Relaxed surfaces of N3Zr6In2Mg2Na2 (P-3m1)

Miller indices refer to the conventional cell with roughly a = 3.3 Å, c = 31.6 Å. A slab's termination, or an adsorbate's site, needn't be the most stable one. Unless it was free, the lattice is the bulk crystal's, which may come from another functional.

A (0001) slab (2 In, 2 Mg, 3 N, 2 Na and 6 Zr atoms), relaxed in r2SCAN:
15
Lattice="3.3024 0 0 -1.6512 2.86 0 0 0 43.3406" pbc="T T F"
Na 0 1.907 7.501
Mg 1.651 0.953 10.441
Zr 0 1.907 13.006
N 0 0 14.24
Zr 1.651 0.953 15.471
In 0 1.907 17.95
Zr 1.651 0.953 20.424
N 0 0 21.67
Zr 0 1.907 22.916
In 1.651 0.953 25.39
Zr 0 1.907 27.87
N 0 0 29.101
Zr 1.651 0.953 30.334
Mg 0 1.907 32.9
Na 1.651 0.953 35.84

A (10-10) slab (8 In, 8 Mg, 12 N, 8 Na and 24 Zr atoms), relaxed in r2SCAN:
60
Lattice="3.3024 0 0 0 31.5613 0 0 0 27.3931" pbc="T T F"
Mg 1.651 11.056 7.641
In 1.651 27.794 7.665
Na 0 14.102 8.024
Zr 0 8.569 8.571
Zr 0 25.342 8.693
Zr 0 30.257 8.658
N 1.651 7.332 9.306
N 1.651 24.082 9.437
N 1.651 31.529 9.39
Na 0 17.704 9.734
Zr 0 6.184 10.334
Zr 0 1.136 10.383
Mg 0 11.232 10.356
Zr 0 22.963 10.492
In 0 27.807 10.467
In 1.651 3.671 11.132
Zr 1.651 8.675 11.231
Na 1.651 14.252 11.162
Zr 1.651 25.38 11.426
Zr 1.651 30.246 11.379
Mg 1.651 20.363 11.46
N 0 7.406 12.189
N 0 31.554 12.28
N 0 24.115 12.378
Na 1.651 17.393 12.997
Mg 1.651 11.276 13.131
Zr 1.651 1.241 13.223
Zr 1.651 6.204 13.159
Zr 1.651 22.867 13.344
In 1.651 27.831 13.352
In 0 3.731 14.041
Zr 0 8.695 14.049
Zr 0 25.358 14.234
Zr 0 30.321 14.17
Mg 0 20.285 14.262
Na 0 14.168 14.396
N 1.651 7.446 15.015
N 1.651 0.008 15.113
N 1.651 24.155 15.204
Mg 0 11.198 15.933
Zr 0 1.315 16.014
Zr 0 6.181 15.968
Na 0 17.309 16.232
Zr 0 22.886 16.162
In 0 27.891 16.261
In 1.651 3.754 16.926
Zr 1.651 8.598 16.901
Mg 1.651 20.329 17.038
Zr 1.651 30.425 17.011
Zr 1.651 25.377 17.059
Na 1.651 13.858 17.659
N 0 0.032 18.003
N 0 7.479 17.956
N 0 24.229 18.087
Zr 1.651 1.304 18.735
Zr 1.651 6.219 18.7
Zr 1.651 22.993 18.823
Na 1.651 17.459 19.369
In 0 3.767 19.728
Mg 0 20.505 19.753

A (11-21) slab (14 In, 14 Mg, 21 N, 14 Na and 42 Zr atoms), relaxed in r2SCAN with the first 41 atoms held:
105
Lattice="5.7199 0 0 2.86 31.6045 0 0 0 26.3743" pbc="T T F"
Zr 7.627 22.708 11.086
N 5.72 23.925 11.15
Zr 3.813 25.163 11.215
In 7.627 27.633 11.344
Zr 3.813 30.098 11.473
N 5.72 31.346 11.538
Zr 4.767 0.989 11.603
In 0.953 3.454 11.732
Zr 4.767 5.924 11.862
N 2.86 7.162 11.926
Zr 0.953 8.379 11.99
Mg 4.767 10.939 12.124
Na 6.673 13.892 12.279
Na 4.767 17.109 12.447
Mg 6.673 20.062 12.601
Zr 4.767 22.622 12.735
N 2.86 23.839 12.799
Zr 6.673 25.077 12.864
In 4.767 27.547 12.993
Zr 6.673 30.012 13.122
N 2.86 31.259 13.187
Zr 1.907 0.903 13.252
In 3.813 3.367 13.381
Zr 1.907 5.837 13.511
N 5.72 7.075 13.575
Zr 3.813 8.292 13.639
Mg 1.907 10.852 13.773
Na 3.813 13.806 13.927
Na 1.907 17.022 14.096
Mg 3.813 19.976 14.25
Zr 7.627 22.536 14.384
N 5.72 23.753 14.448
Zr 3.813 24.991 14.513
In 7.627 27.461 14.642
Zr 3.813 29.926 14.771
N 5.72 31.173 14.836
Zr 4.767 0.816 14.901
In 0.953 3.281 15.03
Zr 4.767 5.751 15.16
N 2.86 6.989 15.224
Zr 0.953 8.206 15.288
Na 6.553 19.643 6.252
Zr 7.428 22.979 7.868
Mg 3.543 20.304 8.008
N 5.693 24.097 8.043
Zr 3.907 25.205 7.982
Na 1.361 13.458 8.135
In 7.853 27.814 8.108
Zr 3.937 30.4 8.253
Zr 4.645 1.029 8.37
Na 4.629 17.114 8.356
N 5.721 31.511 8.425
In 0.724 3.617 8.496
Zr 4.664 6.223 8.641
N 2.87 7.315 8.811
Zr 1.133 8.447 8.752
Mg 4.878 11.058 9.019
Mg 6.5 20.229 9.433
Zr 4.73 22.764 9.499
N 2.848 24.012 9.478
In 4.869 27.73 9.539
Zr 6.687 25.278 9.582
Zr 6.697 30.177 9.838
In 3.712 3.548 9.931
N 2.86 31.434 9.878
Zr 1.884 1.084 9.97
Zr 1.889 5.98 10.225
N 5.732 7.257 10.252
Na 4.018 14.049 10.297
Na 1.826 17.159 10.337
Zr 3.84 8.487 10.394
Mg 1.955 11.025 10.498
Mg 3.754 20.088 11.072
Mg 4.826 10.827 15.302
Mg 6.624 19.89 15.876
Na 6.754 13.756 16.037
Zr 4.74 22.427 15.98
Na 4.562 16.865 16.078
N 2.848 23.658 16.122
Zr 6.69 24.934 16.149
In 4.868 27.366 16.444
Zr 6.696 29.831 16.405
Zr 1.883 0.737 16.537
N 2.86 31.085 16.496
In 3.711 3.184 16.836
Zr 1.893 5.636 16.793
N 5.732 6.902 16.896
Zr 3.85 8.15 16.876
Mg 2.08 10.685 16.941
Mg 3.702 19.857 17.355
Zr 7.447 22.467 17.623
N 5.71 23.599 17.564
Zr 3.916 24.691 17.733
In 7.856 27.297 17.878
N 5.719 31.008 17.949
Na 3.951 13.8 18.018
Zr 3.935 29.885 18.004
Zr 4.643 0.514 18.122
Na 7.219 17.457 18.239
In 0.727 3.1 18.266
N 2.886 6.817 18.331
Zr 4.673 5.709 18.392
Mg 5.037 10.61 18.367
Zr 1.152 7.936 18.506
Na 2.026 11.272 20.122

A (11-22) slab (14 In, 14 Mg, 21 N, 14 Na and 42 Zr atoms), relaxed in r2SCAN with the first 42 atoms held:
105
Lattice="5.7199 0 0 0 31.7336 0 0 0 27.4949" pbc="T T F"
Mg 1.907 10.465 11.476
In 4.767 27.177 11.564
Na 3.813 13.406 11.784
Zr 0.953 29.632 11.821
N 2.86 30.874 11.951
Zr 4.767 0.383 12.081
Na 1.907 16.609 12.119
In 0.953 2.838 12.338
Mg 3.813 19.551 12.427
Zr 4.767 5.298 12.596
N 2.86 6.531 12.725
Zr 1.907 22.1 12.693
N 0 23.312 12.82
Zr 0.953 7.743 12.851
Zr 3.813 24.545 12.949
Mg 4.767 10.293 13.118
In 1.907 27.005 13.207
Na 0.953 13.234 13.426
Zr 3.813 29.46 13.464
N 0 30.703 13.594
Zr 1.907 0.212 13.724
Na 4.767 16.437 13.761
In 3.813 2.666 13.98
Mg 0.953 19.379 14.069
Zr 1.907 5.126 14.238
Zr 4.767 21.928 14.336
N 0 6.359 14.367
Zr 3.813 7.571 14.494
N 2.86 23.14 14.463
Zr 0.953 24.374 14.592
Mg 1.907 10.121 14.76
In 4.767 26.834 14.849
Na 3.813 13.062 15.068
Zr 0.953 29.288 15.106
N 2.86 30.531 15.236
Zr 4.767 0.04 15.366
Na 1.907 16.266 15.403
In 0.953 2.494 15.623
Mg 3.813 19.207 15.711
Zr 4.767 4.954 15.88
N 2.86 6.188 16.009
Zr 1.907 21.757 15.978
Zr 4.566 22.723 7.842
Mg 0.623 20.039 7.886
Na 2.07 17.035 8.136
N 2.818 23.812 8.072
Zr 1.042 24.931 8.073
In 4.984 27.526 8.338
Zr 1.075 30.101 8.62
Zr 4.642 0.592 8.855
N 2.859 31.2 8.852
In 0.723 3.17 9.115
Mg 3.657 19.904 9.208
Zr 4.661 5.764 9.397
Na 1.183 13.29 9.48
Zr 1.86 22.419 9.468
N 5.693 23.663 9.501
N 2.867 6.848 9.62
Zr 1.128 7.977 9.617
Zr 3.811 24.922 9.678
In 2.002 27.373 9.763
Mg 4.867 10.595 10.05
Na 4.862 16.802 10.073
Zr 3.836 29.795 10.193
N 5.719 31.048 10.298
Zr 1.882 0.563 10.455
In 3.711 3.026 10.546
Mg 0.888 19.676 10.92
Zr 1.887 5.441 10.964
Zr 4.762 22.288 11.034
N 0.01 6.716 11.059
N 2.854 23.502 11.198
Zr 3.835 7.937 11.262
Zr 0.941 24.725 11.284
N 5.718 22.963 16.132
Zr 0.949 7.393 16.161
Zr 3.843 24.24 16.226
Mg 4.824 10.017 16.29
In 2.008 26.651 16.633
Zr 3.837 29.11 16.731
N 0.001 30.359 16.89
Zr 1.884 31.611 16.994
Na 1.038 12.911 17.147
Mg 0.911 19.037 17.207
In 3.714 2.304 17.418
Zr 1.894 4.753 17.508
Na 4.533 16.359 17.465
Zr 4.616 21.714 17.585
N 2.87 22.847 17.593
N 0.009 6.009 17.684
Zr 3.847 7.258 17.723
Zr 1.068 23.937 17.799
Mg 2.075 9.789 17.919
In 4.995 26.511 18.079
Zr 1.078 29.082 18.332
N 2.861 30.206 18.334
Zr 4.644 31.307 18.566
In 0.729 2.145 18.846
Zr 4.674 4.741 19.109
N 2.887 5.85 19.107
Na 3.989 12.856 19.087
Zr 1.155 6.961 19.346
Mg 5.023 9.638 19.34
Na 1.593 15.985 19.368
Na 2 10.294 21.098

A (11-23) slab (14 In, 14 Mg, 21 N, 14 Na and 42 Zr atoms), relaxed in r2SCAN with the first 45 atoms held:
105
Lattice="5.7199 0 0 2.86 31.9477 0 0 0 28.2645" pbc="T T F"
Zr 4.767 4.836 11.83
Na 1.907 16.157 11.935
In 4.767 26.739 11.925
N 2.86 6.061 12.022
Zr 0.953 7.265 12.211
Zr 6.673 29.177 12.307
Mg 3.813 19.078 12.394
N 2.86 30.412 12.501
Mg 4.767 9.797 12.608
Zr 4.767 31.646 12.695
Zr 7.627 21.611 12.791
N 5.72 22.815 12.98
In 3.813 2.136 13.077
Na 6.673 12.719 13.067
Zr 3.813 24.04 13.172
Zr 1.907 4.58 13.461
Na 4.767 15.901 13.566
In 7.627 26.483 13.556
N 5.72 5.805 13.653
Zr 3.813 7.009 13.842
Zr 3.813 28.921 13.939
Mg 6.673 18.822 14.025
N 5.72 30.156 14.132
Mg 1.907 9.541 14.24
Zr 7.627 31.39 14.326
Zr 4.767 21.355 14.422
N 2.86 22.559 14.611
In 0.953 1.88 14.709
Na 3.813 12.463 14.698
Zr 6.673 23.784 14.804
Zr 4.767 4.324 15.092
Na 1.907 15.645 15.198
In 4.767 26.227 15.187
N 2.86 5.549 15.284
Zr 0.953 6.753 15.473
Zr 6.673 28.665 15.57
Mg 3.813 18.566 15.656
N 2.86 29.9 15.763
Mg 4.767 9.285 15.871
Zr 4.767 31.134 15.957
Zr 1.907 21.099 16.054
N 5.72 22.303 16.243
In 3.813 1.624 16.34
Na 6.673 12.207 16.329
Zr 3.813 23.528 16.435
Na 2.08 16.815 7.935
Mg 6.336 19.803 7.89
Zr 4.564 22.49 7.976
N 2.817 23.565 8.263
Zr 6.76 24.682 8.324
In 4.984 27.257 8.718
Zr 6.796 29.813 9.133
Na 1.203 13.248 9.189
Mg 3.649 19.601 9.192
N 2.86 30.898 9.424
Zr 1.782 0.075 9.486
Zr 7.58 22.101 9.586
N 5.691 23.338 9.684
In 3.594 2.634 9.879
Na 4.866 16.493 9.882
Zr 3.81 24.589 9.926
In 7.721 27.031 10.136
Zr 1.81 5.192 10.283
N 5.723 6.284 10.53
Zr 3.959 7.397 10.612
Zr 3.837 29.424 10.689
Mg 6.612 19.284 10.893
N 5.72 30.67 10.858
Na 3.992 12.807 11.041
Mg 1.955 10.046 11.135
Zr 4.76 21.884 11.143
Zr 7.604 31.908 11.082
In 0.849 2.418 11.302
N 2.854 23.089 11.369
Zr 6.66 24.306 11.518
Zr 1.919 4.057 16.746
N 5.726 5.275 16.895
In 7.731 25.945 16.963
Zr 3.82 6.48 17.121
Mg 6.625 18.317 17.129
Na 4.588 15.556 17.224
Zr 3.836 28.403 17.183
Mg 1.968 9.08 17.371
N 5.72 29.641 17.407
Zr 7.603 30.887 17.575
Zr 4.621 20.966 17.653
N 2.857 22.08 17.734
Zr 6.77 23.171 17.981
In 0.859 1.333 18.129
Zr 4.77 3.775 18.338
Na 3.714 11.871 18.382
In 4.986 25.729 18.386
N 2.889 5.025 18.581
Zr 1 6.262 18.679
Zr 6.798 28.289 18.779
N 2.86 29.413 18.841
Mg 4.931 8.763 19.072
Na 1.657 15.115 19.075
Zr 4.644 30.498 19.131
In 3.596 1.107 19.546
Zr 1.82 3.682 19.94
N 5.763 4.799 20.001
Zr 4.016 5.873 20.288
Na 6.5 11.548 20.329
Mg 2.244 8.56 20.375

A (11-21) slab (14 In, 14 Mg, 21 N, 14 Na and 42 Zr atoms), relaxed in r2SCAN with the first 39 atoms held:
105
Lattice="5.7199 0 0 2.86 31.6045 0 0 0 26.3881" pbc="T T F"
In 4.767 27.547 11.189
Zr 6.673 30.012 11.318
Zr 1.907 0.903 11.449
N 2.86 31.259 11.384
In 3.813 3.367 11.578
Zr 1.907 5.837 11.707
N 5.72 7.075 11.772
Zr 3.813 8.292 11.836
Mg 1.907 10.852 11.97
Na 3.813 13.806 12.124
Na 1.907 17.022 12.292
Mg 3.813 19.976 12.447
Zr 7.627 22.536 12.581
N 5.72 23.753 12.644
Zr 3.813 24.991 12.709
In 7.627 27.461 12.838
Zr 3.813 29.926 12.967
N 5.72 31.173 13.033
Zr 4.767 0.816 13.098
In 0.953 3.281 13.227
Zr 4.767 5.751 13.356
N 2.86 6.989 13.421
Zr 0.953 8.206 13.485
Mg 4.767 10.766 13.618
Na 6.673 13.72 13.773
Na 4.767 16.936 13.941
Mg 6.673 19.889 14.096
Zr 4.767 22.449 14.23
N 2.86 23.666 14.293
Zr 6.673 24.905 14.358
In 4.767 27.375 14.487
Zr 6.673 29.839 14.616
Zr 1.907 0.73 14.747
N 2.86 31.087 14.682
In 3.813 3.195 14.876
Zr 1.907 5.665 15.005
N 5.72 6.903 15.07
Zr 3.813 8.12 15.133
Mg 1.907 10.68 15.267
Zr 4.563 22.904 7.704
Zr 6.761 25.124 7.819
Na 4.28 13.262 7.935
Mg 6.33 20.211 7.909
N 2.817 24.006 7.874
In 4.983 27.728 7.947
Na 2.029 17.141 8.137
Zr 6.795 30.314 8.097
Zr 1.782 0.942 8.216
In 3.584 3.53 8.342
N 2.859 31.423 8.272
Zr 1.803 6.135 8.486
Zr 3.992 8.36 8.598
N 5.731 7.23 8.657
Mg 2.019 10.972 8.875
Mg 3.631 20.153 9.214
Zr 7.577 22.689 9.342
N 5.69 23.931 9.31
Zr 3.81 25.198 9.422
In 7.721 27.65 9.381
Zr 3.836 30.09 9.684
N 5.719 31.346 9.723
Zr 4.742 0.997 9.816
In 0.851 3.461 9.778
Zr 4.749 5.894 10.07
N 2.87 7.169 10.097
Na 6.909 14 10.1
Zr 0.98 8.4 10.24
Na 4.817 17.123 10.17
Mg 4.82 10.937 10.358
Mg 6.601 20.019 10.943
Zr 4.759 22.637 10.911
N 2.854 23.859 11.013
Zr 6.66 25.084 11.036
Mg 3.782 19.799 15.731
Zr 7.605 22.331 15.828
Na 3.953 13.609 15.899
Na 1.77 16.789 15.912
N 5.712 23.564 15.964
Zr 3.832 24.843 15.996
Zr 3.836 29.743 16.249
In 7.729 27.277 16.289
N 5.719 30.998 16.342
Zr 4.743 0.651 16.381
Zr 4.747 5.546 16.639
In 0.852 3.097 16.675
N 2.87 6.814 16.746
Zr 0.981 8.051 16.733
Mg 4.882 10.569 16.848
Mg 6.6 19.738 17.254
N 2.847 23.505 17.41
Zr 4.59 22.378 17.469
Zr 6.775 24.603 17.576
In 4.995 27.21 17.725
Na 4.536 17.057 17.793
Zr 6.796 29.798 17.849
N 2.859 30.921 17.792
Zr 1.782 0.428 17.966
Na 6.969 13.82 18.044
In 3.586 3.011 18.112
Zr 1.806 5.613 18.239
N 5.736 6.719 18.183
Mg 2.082 10.494 18.313
Zr 4.001 7.84 18.363
Na 1.653 17.553 19.721
Na 4.753 11.4 19.978
